Relaxed crystal structures

Co3Ga2Ge2 (Immm), relaxed in r2SCAN:
{"group": "Immm", "cell": {"a": 3.947, "b": 4.059, "c": 11.35}, "sites": [["Co", "2a", 0, 0, 0], ["Co", "4i", 0, 0, 0.2396], ["Ga", "4j", 0.5, 0, 0.3833], ["Ge", "4j", 0.5, 0, 0.1244]]}

Co3In2Ge2 (Immm), relaxed in r2SCAN:
{"group": "Immm", "cell": {"a": 3.938, "b": 4.468, "c": 11.992}, "sites": [["Co", "2a", 0, 0, 0], ["Co", "4i", 0, 0, 0.2324], ["In", "4j", 0.5, 0, 0.382], ["Ge", "4j", 0.5, 0, 0.1242]]}

Co3Al2Sn2 (Immm), relaxed in r2SCAN:
{"group": "Immm", "cell": {"a": 4.269, "b": 4.096, "c": 11.835}, "sites": [["Co", "2a", 0, 0, 0], ["Co", "4i", 0, 0, 0.2404], ["Al", "4j", 0.5, 0, 0.3803], ["Sn", "4j", 0.5, 0, 0.1237]]}

Co3Al2Ge2 (Immm), relaxed in r2SCAN:
{"group": "Immm", "cell": {"a": 3.913, "b": 4.018, "c": 11.394}, "sites": [["Co", "2a", 0, 0, 0], ["Co", "4i", 0, 0, 0.2413], ["Al", "4j", 0.5, 0, 0.3815], ["Ge", "4j", 0.5, 0, 0.1246]]}

Co3Ga2Sn2 (Immm), relaxed in r2SCAN:
{"group": "Immm", "cell": {"a": 4.33, "b": 4.068, "c": 11.867}, "sites": [["Co", "2a", 0, 0, 0], ["Co", "4i", 0, 0, 0.2371], ["Ga", "4j", 0.5, 0, 0.3818], ["Sn", "4j", 0.5, 0, 0.1236]]}

Co3In2Sn2 (Immm), relaxed in r2SCAN:
{"group": "Immm", "cell": {"a": 4.333, "b": 4.425, "c": 12.29}, "sites": [["Co", "2a", 0, 0, 0], ["Co", "4i", 0, 0, 0.241], ["In", "4j", 0.5, 0, 0.3808], ["Sn", "4j", 0.5, 0, 0.1251]]}
